Relaxed surfaces of Sc6O4Se5 (C2/m)

Miller indices refer to the conventional cell with roughly a = 23.3 Å, b = 3.6 Å, c = 6.4 Å, beta = 102.9°. A slab's termination, or an adsorbate's site, needn't be the most stable one. Unless it was free, the lattice is the bulk crystal's, which may come from another functional.

A (100) slab (4 O, 6 Sc and 5 Se atoms), relaxed in r2SCAN+rVV10:
15
Lattice="3.6369 0 0 0 6.5809 0 0 0 23.5969" pbc="T T F"
Se 0 4.499 7.399
Sc 1.818 6.238 8.037
Se 0 1.464 8.639
Sc 1.818 3.455 9.69
O 1.818 5.567 9.918
O 0 3.897 10.759
Sc 0 6.075 10.839
Se 1.818 1.455 11.798
Sc 0 3.415 12.758
O 0 5.593 12.838
O 1.818 3.923 13.678
Sc 1.818 6.035 13.907
Se 0 1.446 14.958
Sc 1.818 3.253 15.56
Se 0 4.992 16.198

A (40-1) slab (24 O, 36 Sc and 30 Se atoms), relaxed in r2SCAN+rVV10:
90
Lattice="7.2739 0 0 1.8185 15.6998 0 0 0 28.5717" pbc="T T F"
Se 1.819 12.647 7.338
O 1.82 9.649 8.001
O 5.459 10.057 7.99
Se 5.483 3.049 8.111
Se 1.829 3.063 8.111
Sc 3.536 10.801 8.232
Sc 7.38 10.804 8.236
Sc 3.654 1.509 9.144
Sc 7.298 1.488 9.16
Se 3.685 15.259 9.267
Se 7.276 15.279 9.395
Se 3.666 6.401 9.459
Se 7.256 6.401 9.46
Sc 1.821 8.434 9.53
Sc 5.459 8.586 9.463
O 3.63 9.497 9.837
O 7.285 9.498 9.839
O 3.787 12.148 9.809
O 7.136 12.154 9.815
Sc 1.833 13.2 9.921
Sc 1.826 4.609 10.246
Sc 5.463 4.588 10.263
Sc 5.459 13.301 10.416
Se 3.639 2.964 11.37
Se 7.291 2.963 11.372
Sc 3.649 10.754 11.466
Sc 7.267 10.756 11.467
O 1.821 11.733 11.582
O 5.459 11.709 11.791
O 1.822 5.453 12.209
O 5.459 5.451 12.222
Se 1.82 8.542 12.209
Se 5.457 8.544 12.16
Se 3.672 14.224 12.547
Sc 3.639 6.47 12.651
Sc 7.277 6.471 12.65
Se 7.227 14.237 12.66
Sc 1.821 12.603 13.525
Sc 5.457 3.843 13.586
Sc 1.82 3.851 13.586
Sc 5.453 12.549 13.702
O 3.626 4.907 14.062
O 7.289 4.907 14.062
Se 3.671 1.64 14.308
Se 7.239 1.633 14.306
Se 3.603 10.769 14.263
Se 7.309 10.776 14.266
O 3.648 7.502 14.509
O 7.259 7.503 14.509
Sc 3.64 15.56 14.87
Sc 1.817 8.566 14.985
Sc 5.454 8.558 14.986
Sc 7.271 15.506 15.047
Sc 3.635 5.939 15.921
Sc 7.271 5.939 15.921
Se 1.865 13.872 15.912
Se 5.42 13.885 16.024
O 1.815 6.959 16.349
Se 1.817 3.865 16.412
Se 5.454 3.868 16.363
O 5.452 6.956 16.363
O 1.815 0.7 16.781
O 5.453 0.676 16.99
Sc 3.624 1.655 17.106
Sc 7.28 1.654 17.105
Se 3.635 9.445 17.202
Se 7.257 9.446 17.2
Sc 3.634 14.808 18.155
Sc 1.81 7.822 18.309
Sc 5.448 7.8 18.326
O 3.643 2.912 18.734
O 7.262 2.911 18.733
Sc 7.259 14.909 18.651
O 0.138 0.255 18.756
O 3.487 0.261 18.762
Sc 5.453 3.975 19.041
Sc 1.815 3.824 19.108
Se 3.607 6.009 19.112
Se 7.292 6.008 19.111
Se 1.816 12.83 19.177
Se 5.407 12.85 19.304
Sc 3.62 10.9 19.427
Sc 7.25 10.922 19.412
Sc 3.737 1.608 20.34
Sc 7.168 1.605 20.336
Se 5.445 9.347 20.461
Se 1.791 9.361 20.46
O 1.815 2.352 20.582
O 5.454 2.76 20.571
Se 7.274 15.461 21.234

A (60-1) slab (12 O, 18 Sc and 15 Se atoms), relaxed in r2SCAN+rVV10:
45
Lattice="3.6369 0 0 1.8185 20.949 0 0 0 24.8909" pbc="T T F"
Se 1.818 13.453 7.357
Se 1.818 9.749 7.784
O 1.818 6.548 7.913
Sc 3.637 11.69 8.067
Sc 3.637 7.473 8.412
O 1.818 20.555 8.873
Se 3.637 2.703 8.973
Sc 1.818 4.882 9.096
Sc 1.818 0.537 9.369
Se 3.637 16.668 9.437
O 3.637 5.774 9.594
Sc 1.818 14.652 9.704
Sc 1.818 18.846 9.881
Se 3.637 12.842 10.49
O 3.637 19.696 10.513
Se 1.818 8.109 10.818
O 1.818 1.22 11.343
Sc 3.637 6.293 11.575
Se 1.818 4.383 11.825
O 1.818 15.048 11.844
Sc 3.637 2.145 11.983
Sc 3.637 15.92 12.4
Se 1.818 18.136 12.445
Sc 3.637 20.352 12.491
Sc 1.818 13.178 12.908
O 3.637 0.275 13.046
Se 3.637 10.94 13.066
Sc 1.818 9.031 13.316
O 3.637 14.104 13.548
Se 3.637 7.215 14.073
Se 1.818 2.482 14.401
O 3.637 16.577 14.378
Sc 1.818 17.427 15.01
Sc 3.637 0.671 15.186
O 1.818 9.55 15.297
Sc 3.637 14.787 15.522
Se 3.637 19.605 15.454
Sc 3.637 10.442 15.794
Se 1.818 12.621 15.918
O 1.818 15.718 16.018
Sc 1.818 7.851 16.479
Sc 1.818 3.633 16.824
O 3.637 8.776 16.978
Se 3.637 5.575 17.107
Se 3.637 1.87 17.534
